Relaxed structures from a DFT study of interstitial H in amorphous In-Ga-Zn oxide (In:Ga:Zn = 4:1:1)

They can include metastable forms and reference structures, such as a clean host or a free molecule. Learned potentials proposed many of the starting structures, and made any amorphous part.

A periodic cell (Ga12HIn48O102Zn12, charge +1), relaxed in r2SCAN:
175
Lattice="13.2307 0 0 0 13.2307 0 0 0 13.2307" pbc="T T T"
O 5.37 4.304 0.116
O 5.88 7.16 0.138
Ga 2.453 10.024 0.051
O 10.903 4.596 0.162
O 0.686 9.65 0.256
In 7.907 0.517 0.464
O 3.138 2.131 0.453
Ga 10.901 2.84 0.501
In 7.347 8.609 0.477
In 9.392 5.935 0.662
Ga 12.704 8.278 0.858
In 12.917 11.343 0.995
Zn 5.066 11.421 0.964
O 8.718 10.084 1.117
In 7.096 3.722 1.214
In 4.516 5.973 1.204
O 11.501 9.735 1.205
O 1.035 12.955 1.296
In 1.843 3.488 1.353
O 11.12 7.066 1.398
O 11.335 12.794 1.356
O 3.906 12.928 1.483
O 3.367 10.382 1.594
O 0.245 4.997 1.813
O 6.103 9.968 1.914
O 8.34 7.399 1.988
In 12.756 1.069 2.111
O 6.613 1.813 2.092
O 8.762 4.485 2.213
O 11.049 2.387 2.275
O 3.13 4.804 2.288
In 10.011 8.739 2.343
Ga 4.971 0.879 2.36
O 0.424 7.677 2.408
O 8.425 12.949 2.399
O 6.002 5.139 2.623
Zn 2.34 11.803 2.594
Zn 1.808 6.262 2.815
O 3.622 7.288 2.768
In 7.613 11.015 2.893
O 0.929 2.389 2.953
In 4.493 9.139 2.953
In 12.095 6.222 3.142
O 0.445 10.848 3.075
In 10.349 12.367 3.142
O 3.963 2.119 3.255
O 5.873 12.855 3.447
In 7.399 6.466 3.58
In 10.093 3.591 3.687
O 9.612 10.446 3.674
In 4.774 3.927 3.824
O 11.386 8.197 3.902
O 12.066 0.092 3.975
In 0.069 9.053 4.002
In 7.448 0.988 4.102
O 1.951 12.722 4.228
O 10.565 5.467 4.335
O 5.891 7.948 4.305
In 2.433 1.413 4.414
O 3.824 10.402 4.438
Zn 0.196 3.59 4.546
O 0.469 5.606 4.52
O 8.727 2.487 4.768
Zn 4.308 6.966 4.843
O 8.605 7.853 4.893
O 6.095 2.691 5.039
O 6.942 10.814 4.954
In 0.181 11.967 4.964
O 9.429 13.039 4.983
O 3.958 5.175 5.181
O 1.525 8.124 5.184
In 5.117 11.954 5.217
O 11.652 2.925 5.274
O 7.585 5.296 5.251
In 10.354 9.243 5.449
O 1.492 2.684 5.626
O 12.263 10.235 5.623
In 11.104 0.891 5.745
O 3.873 0.377 5.921
Ga 7.644 3.57 5.871
In 7.077 8.911 5.853
O 6.732 0.127 6.108
In 9.361 6.169 6.089
Ga 0.99 6.557 6.066
In 2.897 9.509 6.113
In 8.317 12.031 6.431
O 3.804 7.726 6.632
O 1.49 10.992 6.635
O 10.651 7.613 6.738
In 5.34 1.701 6.793
O 8.861 10.027 6.754
O 12.515 12.858 6.756
O 9.362 4.245 7.005
Zn 3.656 4.923 7.007
O 1.64 5.122 7.13
O 4.399 10.949 7.051
In 11.242 3.438 7.376
In 2.789 12.465 7.36
O 10.239 1.549 7.535
Zn 12.84 10.838 7.528
In 1.711 2.872 7.642
O 3.897 3.053 7.562
O 6.927 3.368 7.602
O 0.35 7.232 7.698
O 6.403 8.602 7.818
O 12.887 2.451 8.15
O 8.228 6.282 8.153
O 1.924 0.872 8.323
In 11.719 7.693 8.422
O 9.19 12.213 8.362
O 12.029 5.184 8.47
In 4.69 7.438 8.501
Ga 8.163 4.47 8.612
Zn 9.571 10.293 8.601
In 12.969 0.482 8.705
Ga 0.698 5.548 8.73
O 11.515 9.809 8.666
O 5.212 0.971 8.769
O 4.261 5.458 8.788
Ga 9.773 0.613 9.039
Zn 5.292 3.651 9.02
Ga 7.572 7.734 9.019
In 4.989 10.747 9.058
O 0.211 11.804 9.275
O 3.343 12.038 9.401
Zn 6.807 0.378 9.496
O 1.464 3.853 9.546
O 8.756 8.916 9.739
O 4.139 9.006 9.765
O 6.626 11.704 9.826
In 3.412 0.995 9.918
O 9.582 4.023 9.856
O 8.361 1.259 10.041
O 11.283 0.547 10.114
O 6.897 4.165 10.139
Ga 11.085 5.051 10.102
O 1.58 6.396 10.12
O 10.888 6.916 10.225
O 6.302 7.17 10.253
O 0.844 9.567 10.399
Zn 1.878 11.222 10.376
O 4.09 3.03 10.579
In 12.267 10.558 10.584
In 2.971 4.88 10.657
Ga 9.781 8.134 11.115
O 1.643 1.061 11.188
O 12.319 4.296 11.175
In 0.516 2.786 11.262
In 8.355 2.976 11.331
In 1.371 7.931 11.416
In 4.883 8.185 11.616
O 10.68 9.63 11.566
In 6.342 5.554 11.71
O 4.218 6.082 11.738
In 7.402 11.306 11.69
O 4.414 0.496 11.802
H 5.14 13.138 12.136
In 11.043 0.289 12.218
O 6.324 9.643 12.167
O 2.533 11.51 12.22
O 12.148 11.791 12.256
O 9.121 12.289 12.417
In 4.803 2.5 12.479
O 1.488 4.198 12.548
O 8.798 7.471 12.482
O 3.042 8.465 12.545
O 13.074 7.229 12.61
O 6.905 2.102 12.654
O 8.047 4.696 12.7
O 9.59 1.822 12.856
In 2.487 0.229 13.044
O 12.401 1.895 13.031
In 12.868 5.242 13.028
Zn 10.198 10.678 13.122
O 6.344 12.42 13.124

A periodic cell (Ga12HIn48O102Zn12, charge +1), relaxed in HSE06:
175
Lattice="13.2307 0 0 0 13.2307 0 0 0 13.2307" pbc="T T T"
Ga 2.458 10.037 0.043
O 5.367 4.331 0.119
O 10.903 4.577 0.142
O 5.853 7.168 0.144
O 0.701 9.666 0.292
In 7.882 0.519 0.469
O 3.158 2.143 0.486
Ga 10.881 2.823 0.501
In 7.362 8.574 0.466
In 9.4 5.91 0.659
Ga 12.729 8.279 0.868
In 12.901 11.341 0.997
Zn 5.053 11.454 1.007
O 8.723 10.044 1.111
In 7.092 3.714 1.192
O 11.509 9.714 1.192
In 4.557 5.976 1.262
O 1.009 12.959 1.282
In 1.848 3.49 1.393
O 11.127 7.045 1.4
O 11.328 12.773 1.385
O 3.879 12.949 1.513
O 3.367 10.388 1.593
O 0.224 5.008 1.862
O 6.105 9.985 1.92
O 8.346 7.371 1.989
In 12.738 1.06 2.111
O 6.585 1.823 2.092
O 8.785 4.419 2.153
O 11.054 2.386 2.274
O 3.128 4.832 2.284
In 10.026 8.719 2.318
Ga 4.938 0.91 2.38
O 0.426 7.687 2.426
O 8.395 12.93 2.404
O 6.024 5.127 2.642
Zn 2.31 11.821 2.583
Zn 1.798 6.267 2.808
O 3.643 7.311 2.785
In 7.642 10.978 2.882
O 0.917 2.375 2.951
In 4.5 9.161 2.95
In 12.095 6.222 3.15
O 0.435 10.847 3.086
In 10.332 12.369 3.15
O 3.944 2.147 3.293
O 5.831 12.9 3.479
In 7.393 6.488 3.597
In 10.076 3.575 3.672
O 9.622 10.435 3.652
In 4.804 3.924 3.847
O 11.387 8.199 3.889
O 12.055 0.082 3.98
In 0.065 9.056 4.006
In 7.421 0.984 4.096
O 1.926 12.737 4.231
O 10.565 5.44 4.313
O 5.912 7.959 4.296
In 2.41 1.418 4.421
O 3.849 10.392 4.459
Zn 0.185 3.595 4.559
O 0.444 5.62 4.553
O 8.708 2.474 4.739
Zn 4.307 6.997 4.842
O 8.614 7.838 4.896
O 6.948 10.819 4.937
In 0.17 11.964 4.959
O 9.437 13.037 4.986
O 6.093 2.682 5.059
O 4.021 5.194 5.177
O 7.624 5.272 5.223
O 1.496 8.148 5.22
In 5.121 11.952 5.228
O 11.646 2.906 5.284
In 10.36 9.229 5.432
O 1.501 2.701 5.633
O 12.258 10.236 5.613
In 11.111 0.879 5.742
In 7.104 8.92 5.827
O 3.861 0.363 5.933
Ga 7.656 3.557 5.871
O 6.726 0.114 6.115
In 9.379 6.142 6.075
Ga 0.964 6.571 6.084
In 2.892 9.528 6.114
In 8.32 12.034 6.412
O 3.808 7.765 6.625
O 1.496 11.004 6.643
O 10.647 7.601 6.722
O 8.882 10.042 6.718
In 5.32 1.683 6.782
O 12.521 12.855 6.754
O 9.382 4.221 6.994
Zn 3.645 4.91 6.981
O 1.642 5.143 7.14
O 4.396 10.969 7.072
In 11.252 3.415 7.373
In 2.778 12.474 7.37
O 10.27 1.523 7.539
O 3.889 3.048 7.545
Zn 12.839 10.842 7.526
In 1.706 2.867 7.647
O 6.951 3.359 7.598
O 0.302 7.217 7.714
O 6.455 8.534 7.762
O 8.272 6.246 8.145
O 12.897 2.439 8.155
O 1.924 0.876 8.337
In 11.679 7.697 8.418
O 9.142 12.212 8.354
O 12.028 5.144 8.472
In 4.733 7.456 8.459
Ga 8.189 4.448 8.611
Zn 9.568 10.29 8.579
In 12.951 0.479 8.701
Ga 0.679 5.546 8.732
O 4.316 5.476 8.729
O 11.519 9.808 8.663
O 5.217 1.034 8.785
Ga 9.756 0.601 9.034
Zn 5.332 3.596 8.994
Ga 7.603 7.695 8.992
In 4.955 10.785 9.078
O 0.191 11.814 9.295
O 3.326 12.063 9.411
Zn 6.802 0.372 9.497
O 1.486 3.865 9.544
O 8.793 8.871 9.694
O 4.203 9.004 9.738
In 3.409 1.015 9.928
O 9.591 4.012 9.872
O 6.583 11.715 9.867
O 8.356 1.269 10.031
O 11.261 0.508 10.105
O 6.909 4.156 10.134
Ga 11.098 5.033 10.107
O 1.592 6.404 10.101
O 10.9 6.902 10.217
O 6.341 7.167 10.241
Zn 1.852 11.26 10.407
In 3.059 4.932 10.498
O 0.835 9.586 10.454
O 4.097 3.051 10.574
In 12.254 10.552 10.588
Ga 9.783 8.117 11.104
O 1.662 1.103 11.21
O 12.352 4.319 11.179
In 0.553 2.827 11.286
In 8.34 2.973 11.333
In 1.377 7.92 11.406
O 10.665 9.622 11.543
In 4.904 8.179 11.595
In 6.344 5.551 11.69
O 4.254 6.094 11.65
In 7.363 11.316 11.722
O 4.405 0.531 11.812
H 5.127 13.177 12.149
In 11.021 0.292 12.204
O 6.368 9.609 12.156
O 2.52 11.544 12.242
O 12.082 11.771 12.269
O 9.08 12.287 12.428
In 4.781 2.539 12.482
O 8.824 7.454 12.488
O 3.053 8.507 12.485
O 1.429 4.165 12.647
O 13.127 7.215 12.643
O 6.886 2.115 12.663
O 8.033 4.701 12.684
O 9.563 1.808 12.863
O 12.356 1.862 13.022
In 2.486 0.257 13.062
In 12.86 5.239 13.071
Zn 10.199 10.674 13.105
O 6.314 12.438 13.133

A periodic cell (Ga12In48O102Zn12), relaxed in r2SCAN:
174
Lattice="13.2307 0 0 0 13.2307 0 0 0 13.2307" pbc="T T T"
Ga 2.578 9.923 0.143
O 0.765 9.678 0.242
In 8.056 0.282 0.287
O 11.003 4.648 0.334
O 6.345 12.362 0.346
In 7.283 8.758 0.396
Ga 10.95 2.867 0.5
O 3.474 2.047 0.634
In 9.424 6.007 0.63
Ga 12.722 8.313 0.84
In 12.907 11.343 0.944
In 4.587 5.913 0.975
O 11.497 9.749 1.101
O 8.71 10.106 1.12
In 7.152 3.708 1.169
O 1.042 12.96 1.23
In 1.964 3.393 1.441
O 11.15 7.1 1.41
O 11.385 12.811 1.38
O 3.697 12.89 1.536
Zn 5.11 11.568 1.638
O 3.352 10.336 1.731
O 0.401 5.07 1.87
O 8.351 7.465 1.925
Ga 4.61 1.131 2.136
In 12.782 1.074 2.099
O 6.14 9.883 2.071
O 6.255 2.078 2.2
O 8.732 4.565 2.225
O 3.253 4.773 2.211
O 3.59 7.332 2.191
O 11.036 2.38 2.279
In 10.037 8.771 2.304
Zn 1.906 6.363 2.435
O 0.432 7.717 2.4
O 8.377 13.044 2.446
O 6.017 5.187 2.532
Zn 2.248 11.788 2.58
In 7.693 11.019 2.859
O 0.91 2.393 2.985
In 4.485 8.966 2.968
O 0.399 10.844 3.063
In 12.109 6.234 3.163
In 10.35 12.472 3.153
O 5.623 12.893 3.305
O 3.762 2.187 3.38
In 7.513 6.389 3.474
O 9.668 10.486 3.639
In 10.056 3.57 3.692
In 4.775 3.963 3.711
In 7.163 1.097 3.932
O 11.4 8.218 3.89
O 12.129 0.134 3.985
In 0.1 9.041 4.022
O 10.469 5.493 4.257
O 5.897 7.877 4.334
O 1.967 12.659 4.269
O 3.857 10.259 4.446
In 2.376 1.359 4.576
Zn 0.131 3.573 4.6
O 8.594 2.475 4.664
O 0.229 5.542 4.689
O 8.613 7.87 4.87
O 6.941 10.857 4.908
In 0.168 11.943 4.955
O 5.989 2.741 5.058
In 5.048 11.941 5.111
O 9.592 12.988 5.055
O 3.95 5.137 5.184
O 7.542 5.318 5.236
Zn 4.642 6.823 5.208
O 1.536 8.052 5.195
O 11.573 2.935 5.32
In 10.361 9.26 5.427
O 12.289 10.207 5.634
O 1.27 2.536 5.74
In 11.183 0.888 5.785
Ga 7.581 3.573 5.821
In 7.109 8.959 5.814
O 6.681 0.152 5.943
O 3.839 0.325 5.984
In 9.36 6.172 6.059
Ga 0.944 6.509 6.091
In 2.916 9.423 6.112
In 8.282 12.087 6.339
O 1.516 10.908 6.629
O 10.649 7.622 6.733
O 8.869 10.078 6.712
In 5.332 1.654 6.79
O 3.837 7.678 6.757
O 12.575 12.835 6.776
O 9.374 4.25 6.977
Zn 3.662 4.819 7.022
O 4.413 10.909 6.965
O 1.659 5.097 7.167
In 2.772 12.378 7.404
In 11.223 3.414 7.457
Zn 12.894 10.807 7.522
O 10.25 1.513 7.563
O 3.846 2.963 7.561
O 6.935 3.388 7.575
In 1.676 2.834 7.714
O 0.359 7.232 7.739
O 6.396 8.706 7.831
O 8.172 6.287 8.088
O 12.863 2.42 8.293
O 1.964 0.829 8.374
In 11.719 7.759 8.415
O 8.913 12.251 8.381
O 12.084 5.155 8.495
Ga 8.192 4.469 8.574
In 4.713 7.336 8.598
Zn 9.539 10.373 8.584
In 13.003 0.425 8.735
O 11.509 9.884 8.657
O 5.378 1.085 8.825
O 4.324 5.341 8.803
Ga 0.729 5.553 8.762
In 5.116 10.544 8.867
Ga 9.749 0.569 9.048
Zn 5.385 3.473 9.034
Ga 7.604 7.762 8.974
O 0.37 11.761 9.222
O 3.463 11.947 9.379
Zn 6.902 0.162 9.546
O 1.489 3.828 9.608
O 8.871 8.867 9.632
O 9.661 4.04 9.799
O 4.098 8.951 9.753
In 3.491 0.952 9.906
O 8.366 1.269 10.031
O 11.285 0.332 10.058
O 6.981 4.141 10.13
Ga 11.151 5.076 10.125
O 1.662 6.364 10.139
O 6.344 11.643 10.065
O 10.96 6.943 10.229
O 6.325 7.188 10.206
Zn 2.057 11.047 10.333
O 0.867 9.547 10.395
O 4.155 2.981 10.597
In 3.062 4.821 10.637
In 12.337 10.658 10.564
Ga 9.851 8.203 11.085
O 1.705 1.058 11.243
O 12.348 4.309 11.246
In 0.54 2.766 11.308
In 8.463 2.958 11.316
In 1.354 7.907 11.416
O 10.785 9.682 11.541
In 4.834 8.128 11.625
O 4.434 0.402 11.739
In 6.47 5.559 11.662
O 4.261 6.032 11.767
In 5.312 11.7 11.904
In 11.17 0.286 12.223
O 2.99 11.338 12.193
O 12.517 11.946 12.17
O 5.885 9.745 12.331
In 4.996 2.346 12.413
O 8.838 7.585 12.449
O 9.421 12.384 12.476
O 13.098 7.2 12.639
O 3.002 8.343 12.576
O 9.732 1.906 12.744
O 7.073 2.018 12.741
O 1.553 4.073 12.658
O 8.183 4.699 12.655
In 2.549 0.168 12.999
Zn 10.048 10.663 13.03
O 12.486 1.93 13.068
In 12.961 5.212 13.102
O 5.5 4.234 13.188
O 6.065 7.1 13.227

A periodic cell (Ga12In48O102Zn12), relaxed in HSE06:
174
Lattice="13.2307 0 0 0 13.2307 0 0 0 13.2307" pbc="T T T"
Ga 2.59 9.931 0.141
In 8.036 0.287 0.295
O 10.99 4.636 0.297
O 0.783 9.695 0.278
O 6.334 12.368 0.344
In 7.286 8.743 0.384
Ga 10.935 2.857 0.49
O 3.49 2.058 0.645
In 9.42 5.988 0.634
Ga 12.75 8.315 0.855
In 12.897 11.343 0.94
In 4.617 5.914 1.01
O 11.51 9.731 1.094
O 8.715 10.072 1.11
In 7.144 3.703 1.159
O 1.028 12.958 1.21
O 11.159 7.08 1.413
O 11.385 12.791 1.413
In 1.972 3.393 1.485
O 3.683 12.912 1.552
O 3.365 10.35 1.728
Zn 5.113 11.599 1.663
O 0.379 5.093 1.919
O 8.356 7.446 1.931
In 12.766 1.063 2.099
Ga 4.6 1.154 2.142
O 6.149 9.896 2.071
O 6.255 2.078 2.204
O 8.739 4.524 2.19
O 3.257 4.789 2.211
O 3.614 7.342 2.196
O 11.044 2.389 2.269
In 10.051 8.753 2.28
Zn 1.911 6.38 2.427
O 0.438 7.731 2.421
O 6.027 5.179 2.548
O 8.362 13.017 2.454
Zn 2.228 11.798 2.575
In 7.717 10.987 2.853
O 0.901 2.372 2.975
In 4.497 8.986 2.956
O 0.394 10.84 3.078
In 12.114 6.236 3.176
In 10.342 12.462 3.164
O 5.598 12.914 3.324
O 3.753 2.211 3.385
In 7.497 6.41 3.487
O 9.674 10.471 3.62
In 10.041 3.558 3.674
In 4.78 3.968 3.723
In 7.148 1.092 3.928
O 11.397 8.22 3.882
O 12.116 0.128 3.991
In 0.089 9.046 4.03
O 10.48 5.464 4.244
O 5.908 7.883 4.323
O 1.935 12.677 4.268
O 3.881 10.25 4.457
In 2.366 1.361 4.561
O 8.582 2.466 4.645
Zn 0.127 3.584 4.628
O 0.194 5.558 4.735
O 8.612 7.856 4.879
O 6.949 10.853 4.901
In 0.151 11.943 4.95
O 5.986 2.734 5.066
In 5.061 11.935 5.117
O 9.601 12.977 5.061
O 3.996 5.157 5.179
O 7.58 5.297 5.211
Zn 4.632 6.864 5.218
O 1.501 8.077 5.236
O 11.576 2.912 5.32
In 10.361 9.247 5.415
O 12.279 10.211 5.628
O 1.344 2.594 5.729
In 11.181 0.878 5.787
Ga 7.584 3.561 5.815
In 7.125 8.961 5.802
O 6.679 0.142 5.94
O 3.832 0.315 5.974
In 9.378 6.149 6.042
Ga 0.916 6.526 6.122
In 2.905 9.446 6.105
In 8.285 12.086 6.331
O 1.521 10.924 6.637
O 10.645 7.612 6.72
O 8.883 10.087 6.689
In 5.311 1.639 6.772
O 3.837 7.725 6.754
O 12.577 12.835 6.773
O 9.403 4.247 6.981
Zn 3.646 4.805 6.996
O 4.412 10.927 6.973
O 1.659 5.118 7.185
In 11.238 3.4 7.441
In 2.769 12.393 7.4
Zn 12.888 10.812 7.522
O 10.268 1.506 7.562
O 3.851 2.963 7.558
O 6.967 3.381 7.57
In 1.682 2.826 7.72
O 0.311 7.216 7.768
O 6.425 8.666 7.794
O 8.197 6.268 8.082
O 12.881 2.4 8.246
O 1.967 0.828 8.387
In 11.678 7.755 8.415
O 8.911 12.252 8.365
O 12.084 5.111 8.509
Ga 8.216 4.462 8.573
In 4.753 7.359 8.564
Zn 9.537 10.366 8.571
In 12.986 0.423 8.729
O 4.364 5.37 8.744
O 11.512 9.872 8.659
O 5.364 1.094 8.808
Ga 0.71 5.541 8.774
In 5.073 10.576 8.879
Ga 9.736 0.573 9.041
Zn 5.423 3.433 9.014
Ga 7.62 7.74 8.955
O 0.336 11.767 9.246
O 3.434 11.955 9.372
Zn 6.884 0.175 9.549
O 1.509 3.821 9.616
O 8.884 8.843 9.614
O 4.136 8.946 9.736
O 9.657 4.041 9.827
In 3.488 0.958 9.918
O 11.272 0.356 10.049
O 8.357 1.271 10.029
O 6.986 4.137 10.128
Ga 11.159 5.056 10.139
O 1.667 6.356 10.132
O 6.303 11.659 10.067
O 10.957 6.929 10.224
O 6.345 7.187 10.195
O 0.869 9.555 10.448
Zn 2.03 11.078 10.355
In 3.134 4.855 10.505
O 4.168 2.99 10.587
In 12.328 10.631 10.573
Ga 9.843 8.186 11.082
O 1.724 1.081 11.271
In 0.569 2.789 11.35
In 8.447 2.959 11.321
O 12.385 4.33 11.252
In 1.371 7.889 11.41
O 10.761 9.675 11.524
In 4.848 8.126 11.611
O 4.44 0.414 11.736
In 6.461 5.556 11.651
O 4.283 6.035 11.703
In 5.311 11.7 11.917
In 11.146 0.292 12.2
O 3.002 11.357 12.204
O 12.441 11.917 12.178
O 5.894 9.739 12.324
In 4.981 2.367 12.412
O 8.845 7.572 12.457
O 3.014 8.368 12.543
O 9.409 12.402 12.506
O 9.701 1.91 12.747
O 7.052 2.021 12.746
O 8.158 4.704 12.651
O 13.156 7.191 12.675
O 1.485 4.035 12.764
In 2.563 0.181 13.013
O 12.442 1.898 13.044
Zn 10.048 10.668 13.019
In 12.948 5.213 13.145
O 5.49 4.249 13.196
O 6.051 7.101 13.223

A periodic cell (Ga12HIn48O102Zn12, charge +1), relaxed in r2SCAN:
175
Lattice="13.2307 0 0 0 13.2307 0 0 0 13.2307" pbc="T T T"
O 5.396 4.278 0.077
O 5.958 7.124 0.073
Ga 2.458 10.02 0.059
O 10.932 4.59 0.242
O 0.689 9.641 0.252
O 3.145 2.124 0.441
In 7.904 0.507 0.468
Ga 10.908 2.824 0.503
In 7.366 8.608 0.468
In 9.406 5.939 0.66
Ga 12.703 8.274 0.856
In 12.918 11.335 0.992
Zn 5.066 11.413 0.994
In 4.501 5.956 1.085
O 8.722 10.09 1.117
In 7.095 3.724 1.222
O 11.499 9.731 1.193
O 1.031 12.951 1.296
In 1.855 3.469 1.365
O 11.132 7.064 1.406
O 11.33 12.785 1.355
O 3.901 12.932 1.474
O 3.364 10.392 1.601
O 0.298 5.02 1.812
O 6.095 9.936 1.921
O 8.357 7.411 1.976
In 12.748 1.059 2.112
O 6.606 1.812 2.083
O 11.022 2.367 2.282
O 8.719 4.548 2.264
O 3.159 4.771 2.289
In 10.021 8.741 2.348
Ga 4.957 0.885 2.355
O 3.561 7.33 2.399
O 0.416 7.682 2.41
O 8.413 12.943 2.403
O 5.981 5.141 2.59
Zn 2.332 11.803 2.581
Zn 1.847 6.303 2.678
In 4.467 9.066 2.931
In 7.608 10.999 2.881
O 0.916 2.38 2.955
O 0.438 10.84 3.073
In 10.341 12.368 3.142
In 12.103 6.22 3.155
O 3.945 2.116 3.253
O 5.854 12.852 3.44
In 7.455 6.387 3.529
In 10.09 3.586 3.695
O 9.612 10.445 3.676
In 4.718 3.961 3.785
O 11.395 8.196 3.905
O 12.067 0.081 3.975
In 0.082 9.045 4.01
In 7.428 0.988 4.095
O 1.961 12.699 4.23
O 10.535 5.474 4.324
O 5.889 7.917 4.284
In 2.426 1.397 4.416
O 3.847 10.333 4.442
Zn 0.19 3.586 4.557
O 0.408 5.583 4.556
O 8.684 2.509 4.749
O 8.613 7.839 4.867
O 6.942 10.81 4.944
O 6.049 2.712 5.029
In 0.182 11.955 4.96
O 9.428 13.051 4.981
Zn 4.542 6.923 5.119
O 3.94 5.195 5.198
O 1.54 8.103 5.18
In 5.105 11.929 5.201
O 11.639 2.917 5.274
O 7.528 5.324 5.283
In 10.362 9.236 5.447
O 1.482 2.666 5.629
O 12.27 10.224 5.628
In 11.113 0.88 5.748
In 7.107 8.908 5.83
O 3.867 0.357 5.914
Ga 7.595 3.58 5.855
O 6.725 0.126 6.092
In 9.349 6.164 6.091
Ga 0.986 6.538 6.059
In 2.896 9.488 6.12
In 8.314 12.034 6.42
O 1.491 10.976 6.633
O 10.637 7.61 6.744
O 3.779 7.718 6.728
O 8.864 10.027 6.74
In 5.323 1.692 6.777
O 12.523 12.85 6.754
O 9.354 4.235 6.991
Zn 3.637 4.897 7.032
O 4.396 10.939 7.049
O 1.636 5.105 7.134
In 11.231 3.432 7.378
In 2.783 12.453 7.356
O 10.236 1.539 7.532
Zn 12.846 10.828 7.529
In 1.694 2.861 7.647
O 3.882 3.033 7.566
O 6.913 3.364 7.6
O 0.356 7.224 7.696
O 6.41 8.556 7.782
O 12.875 2.442 8.153
O 8.247 6.262 8.16
O 1.916 0.86 8.319
In 11.725 7.687 8.416
O 9.186 12.204 8.351
O 12.036 5.173 8.474
Ga 8.169 4.45 8.604
In 4.701 7.416 8.565
Zn 9.572 10.286 8.59
In 12.967 0.472 8.707
Ga 0.706 5.546 8.733
O 11.514 9.802 8.661
O 5.206 0.965 8.758
O 4.257 5.432 8.814
Ga 9.772 0.601 9.033
Zn 5.293 3.63 9.025
Ga 7.58 7.721 8.998
In 4.984 10.753 9.058
O 0.211 11.796 9.274
O 3.334 12.031 9.399
Zn 6.802 0.38 9.486
O 1.456 3.845 9.555
O 8.759 8.903 9.721
O 9.593 4.007 9.845
O 4.16 9.013 9.787
O 6.624 11.707 9.822
In 3.405 0.987 9.911
O 8.361 1.251 10.031
O 11.279 0.533 10.113
O 6.908 4.154 10.142
Ga 11.089 5.045 10.1
O 1.59 6.387 10.127
O 10.901 6.911 10.222
O 6.3 7.156 10.233
O 0.837 9.554 10.384
Zn 1.873 11.21 10.38
O 4.089 3.014 10.578
In 12.265 10.552 10.58
In 2.968 4.863 10.682
Ga 9.787 8.13 11.1
O 1.637 1.055 11.184
O 12.291 4.276 11.203
In 0.51 2.779 11.265
In 8.367 2.96 11.329
In 1.376 7.931 11.415
In 4.905 8.185 11.631
O 10.665 9.64 11.551
In 6.377 5.549 11.704
In 7.401 11.315 11.688
O 4.412 0.474 11.79
O 4.208 6.072 11.785
H 5.13 13.111 12.131
In 11.042 0.279 12.217
O 6.351 9.638 12.156
O 2.515 11.506 12.221
O 12.15 11.784 12.254
O 9.12 12.291 12.417
In 4.818 2.47 12.469
O 1.494 4.188 12.548
O 8.818 7.459 12.469
O 3.053 8.484 12.516
O 6.915 2.076 12.64
O 13.079 7.223 12.609
O 8.081 4.67 12.709
O 9.599 1.817 12.853
In 2.483 0.222 13.039
O 12.408 1.882 13.042
In 12.88 5.238 13.037
Zn 10.197 10.677 13.118
O 6.34 12.405 13.138
